Relaxed structures from a DFT study of interstitial H in amorphous In-Zn oxide (In:Zn = 1:5)

They can include metastable forms and reference structures, such as a clean host or a free molecule. Learned potentials proposed many of the starting structures, and made any amorphous part.

A periodic cell (In12O78Zn60), relaxed in r2SCAN:
150
Lattice="12.2896 0 0 0 12.2896 0 0 0 12.2896" pbc="T T T"
O 3.818 0.685 0.05
Zn 9.496 4.964 0.014
Zn 6.826 3.285 0.268
O 0.881 7.998 0.322
O 0.396 1.508 0.587
Zn 11.416 8.859 0.621
O 7.134 1.329 0.656
O 10.429 7.197 0.682
O 8.816 9.948 0.715
O 9.904 0.68 0.986
Zn 2.33 5.011 0.97
O 6.634 7.189 0.989
O 5.458 11.005 1.101
Zn 4.665 7.622 1.25
Zn 3.435 11.418 1.197
O 2.984 3.214 1.343
Zn 7.854 8.565 1.496
O 6.08 4.294 1.672
O 0.577 5.561 1.651
O 11.698 10.52 1.692
Zn 9.863 11.138 1.77
O 8.883 5.19 1.949
Zn 11.221 1.631 1.973
O 3.3 6.455 2.005
Zn 1.446 7.311 2.025
Zn 1.573 2.092 2.123
Zn 8.195 0.891 2.202
Zn 7.042 5.788 2.336
Zn 4.642 3.391 2.444
Zn 10.239 6.748 2.489
O 4.813 8.898 2.728
Zn 6.148 10.436 2.793
O 11.049 3.174 3.081
O 2.922 11.194 3.056
O 0.34 0.812 3.163
O 7.481 9.061 3.305
Zn 0.154 4.79 3.407
O 1.323 8.649 3.404
O 9.092 11.753 3.442
Zn 3.141 9.3 3.497
Zn 12.03 9.8 3.49
O 4.664 1.802 3.574
O 8.183 2.152 3.647
In 9.269 4.018 3.694
O 10.502 8.568 3.687
O 1.444 3.163 3.792
Zn 3.382 5.997 3.931
O 10.682 5.733 4.053
Zn 9.073 9.873 4.08
Zn 4.212 12.246 4.087
O 4.386 4.414 4.249
Zn 5.683 8.004 4.153
Zn 1.425 11.933 4.169
O 6.049 11.716 4.277
O 6.849 6.41 4.394
Zn 6.482 1.493 4.509
Zn 12.151 2.289 4.529
O 1.513 5.769 4.598
Zn 9.315 0.82 4.846
In 3.166 2.713 4.891
O 3.627 7.757 4.963
Zn 1.657 7.68 5.08
Zn 10.922 7.372 5.196
O 0.134 10.779 5.213
O 2.79 0.596 5.315
In 6.12 4.689 5.463
O 8.312 4.109 5.702
O 10.898 1.518 5.762
O 5.994 9.003 5.882
In 7.747 7.824 6.029
O 8.654 9.786 5.969
O 7.833 0.659 6.077
O 5.879 2.644 6.056
O 11.534 4.182 6.247
In 6.765 11.061 6.205
O 0.203 7.574 6.329
Zn 11.762 12.205 6.382
Zn 9.827 5.077 6.517
O 2.254 3.475 6.611
In 0.948 5.275 6.562
O 9.566 7.003 6.565
Zn 4.218 8.693 6.656
Zn 0.557 9.482 6.662
O 2.568 9.803 6.756
O 5.093 5.639 6.997
Zn 2.754 11.792 6.968
O 4.88 11.837 7.12
In 7.78 2.462 7.227
Zn 5.017 1.438 7.392
Zn 11.093 2.735 7.456
O 1.038 0.558 7.574
Zn 3.652 4.584 7.625
Zn 9.412 10.235 7.705
O 10.65 11.671 7.903
O 7.37 7.355 8.111
O 2.121 5.656 8.211
O 7.485 10.647 8.224
In 1.939 2.304 8.401
O 9.494 2.318 8.501
O 4.041 2.782 8.469
O 9.961 5.045 8.539
Zn 6.236 5.815 8.53
O 7.09 4.074 8.636
O 4.768 9.047 8.599
O 0.381 9.824 8.577
O 6.566 1.428 8.696
Zn 2.345 9.574 8.739
In 9.28 6.948 8.936
Zn 6.712 9.001 8.918
Zn 4.736 11.047 8.928
O 0.071 3.213 8.975
Zn 0.193 11.699 8.969
O 2.836 11.468 9.141
O 9.805 8.925 9.21
Zn 10.047 0.631 9.257
Zn 7.168 12.114 9.475
Zn 5.743 2.942 9.563
Zn 11.576 4.936 9.598
Zn 8.714 3.991 9.734
Zn 11.779 8.686 9.837
Zn 1.705 6.374 9.943
O 2.384 8.19 10.021
Zn 4.304 7.902 10.139
O 12.025 6.763 10.164
O 5.496 6.374 10.292
O 11.746 0.519 10.435
O 2.102 1.956 10.511
O 8.805 12.101 10.543
O 5.674 11.474 10.576
Zn 2.764 0.031 10.83
O 8.626 5.992 10.768
O 7.225 8.928 10.843
In 9.122 10.014 10.963
In 0.103 2.505 11.055
Zn 4.381 5.08 11.114
O 5.188 3.346 11.333
O 2.539 5.239 11.329
O 11.262 10.013 11.282
Zn 7.104 6.967 11.382
O 8.542 3.256 11.543
O 11.35 4.334 11.511
Zn 8.805 1.335 11.797
Zn 2.249 9.053 11.803
Zn 5.766 9.897 11.802
Zn 3.44 2.533 11.863
O 4.233 8.68 11.966
O 1.952 10.976 12.12
Zn 12.04 6.22 12.206
Zn 5.705 0.32 12.256
In 12.257 11.716 12.274

A periodic cell (HIn12O78Zn60, charge +1), relaxed in r2SCAN:
151
Lattice="12.2896 0 0 0 12.2896 0 0 0 12.2896" pbc="T T T"
Zn 11.912 6.452 0.044
Zn 5.686 0.168 0.127
O 3.794 0.52 0.14
Zn 6.722 3.163 0.22
O 0.731 8.153 0.434
O 0.386 1.542 0.533
O 7.116 1.314 0.73
O 8.823 10.027 0.675
Zn 11.262 9.06 0.798
H 7.952 10.536 0.798
Zn 2.255 5.014 0.95
O 10.162 7.453 0.856
O 10.043 0.937 0.967
O 6.674 7.261 0.968
O 6.439 10.877 0.974
Zn 11.026 2.666 1.091
O 5.749 4.508 1.248
Zn 4.702 7.685 1.241
O 2.893 3.184 1.293
Zn 2.78 11.623 1.254
Zn 8.222 8.364 1.499
O 0.495 5.635 1.628
O 11.768 10.669 1.766
O 8.767 5.093 1.911
O 3.285 6.502 1.967
Zn 1.474 7.363 2.022
Zn 1.422 2.111 2.093
Zn 8.321 0.779 2.162
Zn 6.927 5.755 2.214
Zn 4.588 3.415 2.343
Zn 10.2 6.745 2.577
Zn 10.975 12.276 2.561
O 4.882 8.991 2.704
Zn 6.341 10.355 2.795
O 11.044 3.247 2.92
O 2.889 11.223 3.069
O 0.326 0.734 3.223
O 7.662 8.927 3.288
Zn 0.141 4.833 3.42
O 1.401 8.665 3.441
O 9.317 11.831 3.449
O 4.669 1.817 3.467
Zn 3.204 9.315 3.48
Zn 12.108 9.774 3.511
O 8.181 2.13 3.595
In 9.236 3.99 3.685
O 10.6 8.562 3.722
O 1.399 3.142 3.751
Zn 3.37 5.987 3.88
Zn 9.187 9.935 3.978
Zn 4.272 12.254 4.007
O 10.623 5.707 4.074
Zn 5.682 7.959 4.104
O 4.388 4.402 4.154
O 6.099 11.697 4.213
O 6.804 6.336 4.293
Zn 1.471 11.954 4.32
Zn 6.478 1.506 4.433
Zn 12.051 2.292 4.398
O 1.508 5.775 4.577
In 3.165 2.716 4.83
Zn 9.258 0.856 4.903
O 3.686 7.72 4.913
Zn 1.719 7.688 5.114
Zn 10.949 7.367 5.229
O 0.148 10.772 5.248
O 2.897 0.592 5.331
In 6.08 4.691 5.458
O 10.891 1.545 5.731
O 8.294 4.093 5.695
O 6.01 8.976 5.835
In 7.784 7.837 5.92
O 8.68 9.804 5.894
O 5.839 2.629 5.985
O 7.78 0.653 6.077
O 11.521 4.196 6.225
In 6.776 11.031 6.175
O 0.239 7.532 6.341
Zn 11.734 12.224 6.37
O 2.229 3.478 6.544
Zn 9.809 5.06 6.513
In 0.939 5.28 6.564
O 9.559 6.985 6.551
Zn 4.251 8.6 6.65
Zn 0.531 9.454 6.689
O 2.564 9.7 6.734
O 5.045 5.635 6.988
Zn 2.787 11.697 6.967
O 4.891 11.746 7.106
In 7.728 2.464 7.201
Zn 5.017 1.362 7.313
Zn 11.075 2.767 7.437
O 1.048 0.493 7.54
Zn 3.621 4.561 7.626
Zn 9.412 10.172 7.662
O 10.649 11.617 7.873
O 7.331 7.292 8.026
O 2.088 5.61 8.244
O 7.486 10.6 8.209
In 1.957 2.252 8.297
O 9.476 2.304 8.45
O 4.029 2.722 8.356
O 6.543 1.395 8.645
O 7.042 4.065 8.607
O 9.982 5.014 8.573
Zn 6.145 5.806 8.567
O 4.721 8.922 8.612
O 0.376 9.721 8.616
Zn 2.351 9.431 8.726
Zn 6.679 8.937 8.838
In 9.206 6.902 8.895
Zn 4.73 10.939 8.912
Zn 0.199 11.61 8.928
O 0.094 3.227 8.963
O 2.822 11.341 9.1
Zn 9.983 0.593 9.178
O 9.837 8.847 9.167
Zn 5.675 2.906 9.498
Zn 7.091 12.077 9.463
Zn 8.671 3.919 9.681
Zn 11.507 4.861 9.76
Zn 11.771 8.598 9.901
Zn 1.784 6.237 10.033
O 2.331 8.115 10.095
Zn 4.261 7.808 10.229
O 11.696 0.473 10.34
O 2.18 1.826 10.416
O 5.491 6.312 10.386
O 12.039 6.631 10.372
O 8.767 12.078 10.502
O 5.595 11.452 10.576
O 7.245 8.882 10.741
O 8.651 5.969 10.788
Zn 2.821 12.21 10.78
In 0.204 2.371 10.904
In 9.089 9.982 10.876
O 5.138 3.145 11.281
O 11.176 9.963 11.297
O 2.734 5.228 11.394
Zn 7.118 6.969 11.372
O 8.43 3.181 11.478
Zn 4.645 5.024 11.608
O 11.217 3.972 11.735
Zn 8.728 1.248 11.795
Zn 2.155 9.079 11.808
Zn 5.798 9.838 11.757
Zn 3.414 2.423 11.86
O 4.179 8.774 11.995
O 1.736 11.023 12.023
In 12.009 11.757 12.206
Zn 9.31 4.828 12.284

A periodic cell (HIn12O78Zn60, charge +1), relaxed in HSE06:
151
Lattice="12.2896 0 0 0 12.2896 0 0 0 12.2896" pbc="T T T"
Zn 11.919 6.486 0.047
Zn 5.695 0.159 0.123
O 3.802 0.517 0.144
Zn 6.707 3.154 0.215
O 0.736 8.165 0.44
O 0.377 1.519 0.525
O 7.113 1.311 0.73
O 8.809 10.03 0.659
Zn 11.258 9.066 0.795
H 7.942 10.534 0.788
Zn 2.262 5.021 0.944
O 10.169 7.456 0.868
O 10.022 0.96 0.982
O 6.676 7.25 0.972
O 6.434 10.868 0.969
Zn 11.025 2.663 1.088
Zn 4.705 7.694 1.247
O 2.887 3.186 1.292
O 5.76 4.481 1.271
Zn 2.807 11.603 1.251
Zn 8.208 8.375 1.492
O 0.498 5.638 1.62
O 11.773 10.676 1.755
O 8.776 5.088 1.927
O 3.289 6.501 1.97
Zn 1.481 7.36 2.02
Zn 1.414 2.114 2.085
Zn 8.334 0.813 2.172
Zn 6.932 5.738 2.206
Zn 4.575 3.421 2.359
Zn 10.971 12.277 2.535
Zn 10.205 6.749 2.589
O 4.883 8.987 2.711
Zn 6.332 10.363 2.793
O 11.039 3.248 2.919
O 2.907 11.219 3.071
O 0.329 0.73 3.211
O 7.658 8.938 3.28
Zn 0.145 4.834 3.413
O 1.408 8.663 3.435
O 4.657 1.83 3.495
Zn 3.213 9.312 3.505
Zn 12.112 9.764 3.511
O 9.331 11.837 3.46
O 8.183 2.145 3.608
O 1.394 3.139 3.748
In 9.247 3.995 3.695
O 10.599 8.567 3.728
Zn 3.379 5.991 3.885
Zn 9.179 9.937 3.984
Zn 4.268 12.27 4.023
O 10.63 5.7 4.077
Zn 5.715 7.977 4.105
O 4.381 4.4 4.178
O 6.095 11.7 4.221
O 6.808 6.338 4.318
Zn 1.479 11.955 4.302
Zn 6.48 1.513 4.444
Zn 12.042 2.276 4.374
O 1.515 5.764 4.586
In 3.142 2.721 4.828
Zn 9.256 0.86 4.909
O 3.688 7.726 4.915
Zn 1.719 7.674 5.098
Zn 10.941 7.362 5.234
O 0.161 10.776 5.243
O 2.885 0.603 5.336
In 6.08 4.692 5.46
O 10.901 1.542 5.73
O 8.3 4.095 5.693
O 6.022 8.979 5.844
In 7.783 7.841 5.948
O 8.669 9.799 5.899
O 5.865 2.643 5.993
O 7.779 0.655 6.083
In 6.776 11.038 6.173
O 11.514 4.219 6.255
O 0.244 7.537 6.325
Zn 11.744 12.223 6.369
O 2.219 3.466 6.544
Zn 9.796 5.069 6.533
In 0.937 5.273 6.557
O 9.55 6.992 6.556
Zn 4.256 8.613 6.646
Zn 0.542 9.45 6.684
O 2.569 9.703 6.738
O 5.053 5.61 6.994
Zn 2.787 11.699 6.968
O 4.895 11.752 7.098
In 7.731 2.465 7.201
Zn 5.031 1.369 7.304
Zn 11.083 2.766 7.435
O 1.053 0.501 7.551
Zn 3.612 4.552 7.612
Zn 9.405 10.177 7.663
O 10.65 11.616 7.868
O 7.344 7.292 8.038
O 2.076 5.599 8.226
O 7.479 10.605 8.199
In 1.949 2.255 8.303
O 4.012 2.709 8.348
O 9.476 2.3 8.437
O 6.549 1.396 8.638
O 7.039 4.056 8.609
O 9.97 5.026 8.594
Zn 6.16 5.802 8.561
O 4.733 8.928 8.611
O 0.372 9.719 8.611
Zn 2.345 9.442 8.728
Zn 6.689 8.941 8.839
In 9.202 6.902 8.919
Zn 4.725 10.938 8.899
Zn 0.195 11.609 8.918
O 0.097 3.211 8.976
O 2.825 11.343 9.104
Zn 9.986 0.589 9.173
O 9.824 8.843 9.177
Zn 5.663 2.895 9.484
Zn 7.091 12.077 9.457
Zn 8.663 3.907 9.678
Zn 11.488 4.843 9.784
Zn 11.759 8.6 9.892
Zn 1.773 6.242 10.01
O 2.337 8.113 10.083
Zn 4.265 7.819 10.22
O 11.699 0.453 10.351
O 2.172 1.825 10.419
O 5.49 6.315 10.374
O 12.036 6.624 10.372
O 8.768 12.079 10.495
O 5.595 11.454 10.563
O 7.255 8.89 10.739
O 8.647 5.984 10.799
Zn 2.828 12.215 10.781
In 0.198 2.345 10.902
In 9.09 9.993 10.875
O 5.128 3.147 11.269
O 11.169 9.966 11.295
O 2.72 5.239 11.385
Zn 7.105 6.979 11.369
O 8.419 3.184 11.478
Zn 4.621 5.014 11.546
O 11.211 3.932 11.72
Zn 5.801 9.844 11.745
Zn 8.72 1.246 11.803
Zn 2.166 9.063 11.8
Zn 3.413 2.414 11.867
O 4.187 8.769 11.99
O 1.756 11.011 12.023
In 12.047 11.733 12.196
Zn 9.286 4.826 12.284

A periodic cell (HIn12O78Zn60, charge +1), relaxed in r2SCAN:
151
Lattice="12.2896 0 0 0 12.2896 0 0 0 12.2896" pbc="T T T"
Zn 9.541 5.066 0.023
Zn 5.683 0.113 0.166
O 3.806 0.537 0.155
Zn 6.804 3.32 0.227
O 0.807 8.027 0.33
O 7.06 1.346 0.604
O 0.389 1.465 0.57
O 10.448 7.019 0.618
Zn 11.258 8.819 0.584
O 9.071 9.718 0.698
Zn 2.337 4.964 0.949
O 9.847 0.695 0.995
O 6.587 7.208 0.962
Zn 4.616 7.489 1.111
O 6.088 10.74 1.211
O 2.986 3.165 1.328
Zn 2.841 11.632 1.283
Zn 7.675 8.711 1.419
O 6.046 4.343 1.619
O 0.607 5.531 1.639
O 11.65 10.534 1.661
Zn 9.806 11.145 1.753
Zn 11.236 1.615 1.951
O 8.851 5.204 1.991
O 3.287 6.435 1.975
Zn 1.424 7.298 1.999
H 5.172 9.721 2.009
Zn 8.215 1.149 2.105
Zn 1.55 2.109 2.13
Zn 7.023 5.818 2.335
Zn 4.655 3.401 2.428
Zn 10.249 6.717 2.464
O 4.743 8.956 2.514
Zn 6.946 10.962 2.93
O 11.027 3.146 3.057
O 2.876 11.21 3.092
O 0.364 0.802 3.15
O 7.492 9.084 3.305
Zn 0.191 4.797 3.403
O 1.325 8.64 3.376
Zn 12.058 9.807 3.426
O 8.88 11.654 3.396
Zn 3.124 9.326 3.496
O 4.655 1.814 3.557
O 10.567 8.51 3.643
O 8.176 2.162 3.675
In 9.289 4.04 3.71
O 1.424 3.171 3.797
Zn 3.436 6.024 3.905
O 10.739 5.711 4.036
Zn 5.775 8.232 4.039
Zn 9.173 9.732 4.129
Zn 4.212 12.257 4.066
O 4.402 4.421 4.229
Zn 1.39 11.979 4.278
O 6.798 6.482 4.364
O 6.038 11.809 4.371
Zn 6.459 1.545 4.548
Zn 12.118 2.306 4.526
O 1.58 5.775 4.6
Zn 9.263 0.783 4.817
O 3.69 7.851 4.819
In 3.167 2.73 4.878
Zn 1.691 7.682 5.056
Zn 10.96 7.33 5.185
O 0.09 10.766 5.192
O 2.814 0.601 5.328
In 6.124 4.729 5.447
O 10.857 1.483 5.717
O 8.3 4.136 5.689
O 6.003 9.056 5.857
In 7.719 7.797 6.014
O 8.648 9.777 5.973
O 7.851 0.666 6.114
O 5.877 2.674 6.077
O 11.547 4.144 6.224
O 0.236 7.557 6.309
In 6.773 11.087 6.275
Zn 11.726 12.197 6.383
Zn 9.845 5.064 6.508
In 0.963 5.254 6.544
O 9.562 6.992 6.523
O 2.262 3.458 6.606
Zn 4.234 8.722 6.605
Zn 0.542 9.471 6.63
O 2.567 9.786 6.713
O 5.086 5.655 6.984
Zn 2.766 11.781 6.98
In 7.78 2.477 7.244
O 4.881 11.832 7.156
Zn 5.022 1.437 7.398
Zn 11.096 2.718 7.455
O 1.031 0.537 7.558
Zn 3.665 4.568 7.612
Zn 9.418 10.208 7.702
O 10.632 11.661 7.904
O 7.362 7.328 8.084
O 2.148 5.667 8.174
O 7.492 10.638 8.269
In 1.954 2.272 8.394
O 9.499 2.321 8.502
O 4.041 2.775 8.473
O 9.972 5.026 8.516
Zn 6.217 5.8 8.531
O 0.376 9.814 8.54
O 4.768 9.028 8.577
O 6.572 1.41 8.707
O 7.086 4.067 8.654
Zn 2.335 9.545 8.698
In 9.281 6.926 8.896
Zn 6.71 8.969 8.894
O 0.103 3.189 8.96
Zn 4.735 11.015 8.953
Zn 0.169 11.682 8.951
O 2.835 11.432 9.124
Zn 10.009 0.622 9.244
O 9.812 8.893 9.17
Zn 7.128 12.102 9.53
Zn 5.744 2.921 9.566
Zn 11.584 4.91 9.58
Zn 8.716 4.009 9.756
Zn 11.788 8.655 9.793
Zn 1.705 6.364 9.896
O 2.365 8.19 10.011
O 12.037 6.743 10.121
Zn 4.28 7.892 10.118
O 5.468 6.361 10.295
O 11.713 0.529 10.401
O 2.136 1.892 10.525
O 5.634 11.45 10.635
O 8.792 12.081 10.564
O 8.617 5.977 10.727
O 7.255 8.888 10.814
Zn 2.768 12.272 10.813
In 9.12 9.981 10.916
In 0.128 2.493 11.043
Zn 4.347 5.038 11.08
O 11.25 9.983 11.217
O 5.153 3.312 11.326
O 2.516 5.256 11.316
Zn 7.101 6.928 11.368
O 11.386 4.313 11.486
O 8.55 3.281 11.571
Zn 8.759 1.354 11.747
Zn 2.192 9.036 11.788
Zn 5.786 9.832 11.755
Zn 3.482 2.422 11.889
O 4.204 8.718 11.947
O 1.823 10.977 12.055
Zn 12.113 6.191 12.164
In 12.127 11.699 12.204

A periodic cell (HIn12O78Zn60, charge +1), relaxed in HSE06:
151
Lattice="12.2896 0 0 0 12.2896 0 0 0 12.2896" pbc="T T T"
Zn 9.542 5.072 0.028
Zn 5.694 0.096 0.176
O 3.816 0.525 0.165
Zn 6.792 3.303 0.227
O 0.803 8.032 0.333
O 7.061 1.338 0.62
O 0.39 1.455 0.554
O 10.458 6.996 0.625
Zn 11.25 8.813 0.575
O 9.077 9.708 0.685
Zn 2.353 4.974 0.94
O 9.845 0.696 0.997
O 6.585 7.221 0.963
Zn 4.618 7.509 1.115
O 6.126 10.711 1.208
O 2.993 3.172 1.324
Zn 2.834 11.617 1.277
Zn 7.631 8.766 1.413
O 6.045 4.338 1.619
O 0.623 5.526 1.636
O 11.647 10.541 1.653
Zn 9.802 11.142 1.738
Zn 11.248 1.612 1.933
O 8.847 5.203 2.018
O 3.299 6.44 1.979
Zn 1.436 7.294 1.987
H 5.185 9.714 2.016
Zn 8.234 1.155 2.113
Zn 1.55 2.129 2.117
Zn 7.022 5.817 2.318
Zn 4.653 3.413 2.443
Zn 10.235 6.717 2.474
O 4.751 8.964 2.522
Zn 6.941 10.96 2.956
O 0.386 0.807 3.131
O 11.014 3.134 3.052
O 2.893 11.212 3.091
O 7.486 9.084 3.311
Zn 0.195 4.801 3.398
O 1.335 8.638 3.365
Zn 12.06 9.79 3.417
O 8.878 11.653 3.385
Zn 3.129 9.329 3.503
O 4.647 1.832 3.581
O 10.559 8.511 3.643
O 8.18 2.17 3.679
In 9.299 4.041 3.72
O 1.421 3.174 3.794
Zn 3.442 6.024 3.908
O 10.748 5.701 4.036
Zn 5.776 8.232 4.053
Zn 9.161 9.729 4.133
Zn 4.208 12.278 4.075
O 4.405 4.421 4.252
Zn 1.402 11.979 4.265
O 6.796 6.486 4.394
O 6.034 11.82 4.383
Zn 12.114 2.285 4.495
Zn 6.464 1.553 4.557
O 1.59 5.766 4.61
Zn 9.254 0.793 4.822
O 3.694 7.857 4.822
In 3.149 2.738 4.873
Zn 1.692 7.672 5.038
Zn 10.95 7.322 5.186
O 0.102 10.772 5.183
O 2.807 0.614 5.332
In 6.127 4.731 5.457
O 10.87 1.474 5.709
O 8.304 4.138 5.683
O 6.01 9.066 5.867
In 7.714 7.802 6.023
O 8.64 9.772 5.975
O 7.848 0.666 6.122
O 5.904 2.685 6.085
O 11.538 4.17 6.251
O 0.239 7.565 6.286
In 6.77 11.094 6.278
Zn 11.734 12.193 6.385
Zn 9.829 5.073 6.528
In 0.963 5.244 6.534
O 9.548 7 6.522
O 2.254 3.445 6.601
Zn 4.239 8.736 6.609
Zn 0.548 9.47 6.625
O 2.569 9.788 6.718
O 5.093 5.632 6.994
Zn 2.767 11.78 6.979
O 4.882 11.837 7.155
In 7.782 2.475 7.251
Zn 5.038 1.441 7.389
Zn 11.103 2.717 7.448
O 1.038 0.539 7.568
Zn 3.653 4.56 7.599
Zn 9.41 10.206 7.705
O 10.634 11.654 7.899
O 7.365 7.329 8.084
O 2.131 5.65 8.159
O 7.486 10.644 8.26
In 1.949 2.271 8.394
O 9.501 2.317 8.485
O 4.025 2.762 8.46
O 9.958 5.042 8.535
Zn 6.223 5.8 8.534
O 0.368 9.808 8.536
O 4.775 9.032 8.586
O 6.578 1.41 8.702
O 7.083 4.062 8.657
Zn 2.324 9.556 8.7
In 9.265 6.928 8.91
Zn 6.716 8.973 8.89
Zn 4.727 11.014 8.947
Zn 0.166 11.678 8.945
O 0.107 3.176 8.964
O 2.835 11.432 9.135
Zn 10.012 0.617 9.235
O 9.797 8.884 9.18
Zn 5.73 2.913 9.548
Zn 7.128 12.101 9.528
Zn 11.57 4.899 9.591
Zn 8.701 4.015 9.765
Zn 11.779 8.646 9.787
Zn 1.711 6.364 9.881
O 2.366 8.191 10.001
O 12.047 6.731 10.122
Zn 4.276 7.896 10.118
O 5.466 6.366 10.293
O 11.713 0.52 10.407
O 2.136 1.894 10.523
O 5.633 11.46 10.629
O 8.794 12.08 10.557
O 8.608 5.987 10.734
O 7.257 8.904 10.811
Zn 2.765 12.277 10.821
In 9.12 9.987 10.918
In 0.131 2.476 11.034
Zn 4.363 5.031 11.079
O 11.241 9.982 11.214
O 5.151 3.301 11.313
O 2.538 5.279 11.314
Zn 7.093 6.947 11.367
O 11.397 4.285 11.485
O 8.546 3.28 11.576
Zn 5.77 9.84 11.733
Zn 8.751 1.349 11.759
Zn 2.183 9.03 11.775
Zn 3.488 2.409 11.895
O 4.197 8.725 11.945
O 1.815 10.977 12.053
Zn 12.119 6.185 12.165
In 12.128 11.686 12.198

A periodic cell (HIn12O78Zn60, charge +1), relaxed in r2SCAN:
151
Lattice="12.2896 0 0 0 12.2896 0 0 0 12.2896" pbc="T T T"
In 12.17 11.725 0.015
O 3.692 0.693 0.083
Zn 6.74 3.121 0.075
H 4.479 9.552 0.244
O 0.74 7.934 0.348
O 8.419 10.253 0.521
O 7.083 1.257 0.648
O 0.373 1.503 0.572
Zn 11.364 8.85 0.683
O 6.652 7.29 0.932
O 9.908 0.695 0.965
Zn 2.309 4.999 1.038
O 9.894 7.656 0.964
O 5.33 10.888 1.004
O 5.761 4.467 1.14
Zn 3.272 11.473 1.237
O 2.971 3.204 1.311
Zn 4.724 7.53 1.381
Zn 8.186 8.492 1.464
O 0.504 5.577 1.646
Zn 7.154 5.629 1.715
O 11.549 10.542 1.706
Zn 9.698 11.127 1.682
O 8.909 4.993 1.836
Zn 11.229 1.617 1.991
O 3.26 6.457 2.047
Zn 1.597 2.057 2.097
Zn 1.428 7.313 2.055
Zn 8.19 0.913 2.191
Zn 4.651 3.457 2.371
Zn 10.215 6.814 2.578
Zn 6.137 10.437 2.718
O 4.856 8.861 2.794
O 0.392 0.777 3.142
O 11.074 3.163 3.105
O 2.957 11.171 3.095
O 7.547 9.123 3.167
Zn 0.143 4.761 3.416
O 1.327 8.706 3.357
O 9.091 11.765 3.417
O 4.708 1.855 3.478
Zn 12.03 9.864 3.5
O 8.178 2.187 3.61
Zn 3.194 9.278 3.594
In 9.291 4.016 3.717
O 1.484 3.15 3.756
O 10.553 8.608 3.799
Zn 4.254 0.002 4.044
O 10.631 5.749 4.05
Zn 3.413 6.049 3.998
Zn 5.96 8.043 4.075
Zn 9.086 9.887 4.084
O 4.474 4.472 4.169
O 6.074 11.724 4.209
Zn 1.485 11.951 4.218
Zn 6.494 1.514 4.47
Zn 12.213 2.26 4.517
O 1.488 5.769 4.558
O 6.952 6.49 4.652
Zn 9.337 0.817 4.818
In 3.232 2.759 4.849
Zn 1.57 7.691 5.016
O 3.533 7.773 5.002
O 0.209 10.771 5.233
O 2.88 0.637 5.318
Zn 10.895 7.399 5.279
In 6.129 4.751 5.523
O 10.933 1.492 5.731
O 8.33 4.092 5.711
O 6.008 9.031 5.881
O 7.828 0.663 6.015
O 5.848 2.668 5.998
O 8.658 9.758 5.957
O 11.524 4.199 6.214
In 7.751 7.807 6.16
In 6.774 11.06 6.171
O 0.22 7.552 6.365
Zn 11.807 12.192 6.373
O 2.238 3.493 6.541
Zn 9.816 5.074 6.548
In 0.943 5.293 6.539
Zn 4.242 8.702 6.626
O 9.596 6.997 6.673
Zn 0.627 9.466 6.693
O 2.613 9.808 6.793
Zn 2.816 11.777 6.971
O 5.041 5.644 7.062
O 4.911 11.791 7.147
In 7.769 2.467 7.161
Zn 5.01 1.404 7.307
Zn 11.078 2.732 7.393
O 1.092 0.501 7.56
Zn 3.614 4.559 7.634
Zn 9.459 10.201 7.663
O 10.713 11.618 7.885
O 7.352 7.322 8.205
O 7.54 10.648 8.195
In 1.917 2.296 8.333
O 2.034 5.521 8.279
O 9.484 2.295 8.432
O 4.004 2.719 8.373
O 6.567 1.444 8.603
O 7.075 4.105 8.597
O 9.985 5.008 8.567
Zn 6.144 5.827 8.632
O 0.468 9.771 8.623
O 4.764 9.05 8.672
Zn 2.444 9.529 8.774
O 0.035 3.147 8.937
Zn 6.708 9.036 8.88
In 9.281 6.904 8.973
Zn 4.786 11.068 9.008
Zn 0.248 11.647 8.965
Zn 10.095 0.63 9.175
O 9.902 8.871 9.158
O 2.884 11.433 9.196
Zn 5.688 2.96 9.429
Zn 7.226 12.167 9.38
Zn 11.656 4.914 9.528
Zn 8.712 3.912 9.655
Zn 11.842 8.605 9.821
Zn 1.886 6.295 10.008
O 2.453 8.154 10.104
O 12.13 6.693 10.204
Zn 4.383 7.958 10.275
O 11.749 0.459 10.416
O 5.498 6.383 10.444
O 2.065 1.941 10.456
O 8.862 12.094 10.451
O 5.822 11.527 10.598
O 7.349 8.906 10.745
Zn 2.673 0.028 10.84
O 8.694 5.953 10.831
In 9.232 10.022 10.848
In 0.078 2.443 11.011
O 5.135 3.182 11.205
Zn 7.185 7.007 11.337
O 11.283 9.949 11.303
O 2.72 5.249 11.44
O 8.509 3.147 11.454
O 11.382 4.3 11.49
Zn 4.643 5.059 11.599
Zn 8.78 1.235 11.765
Zn 3.358 2.571 11.79
Zn 2.054 9.048 11.795
Zn 6.545 10.219 11.931
Zn 12.219 6.095 12.122
Zn 9.539 4.728 12.22
O 4.077 8.72 12.18
O 1.857 10.954 12.15
Zn 5.556 0.344 12.258
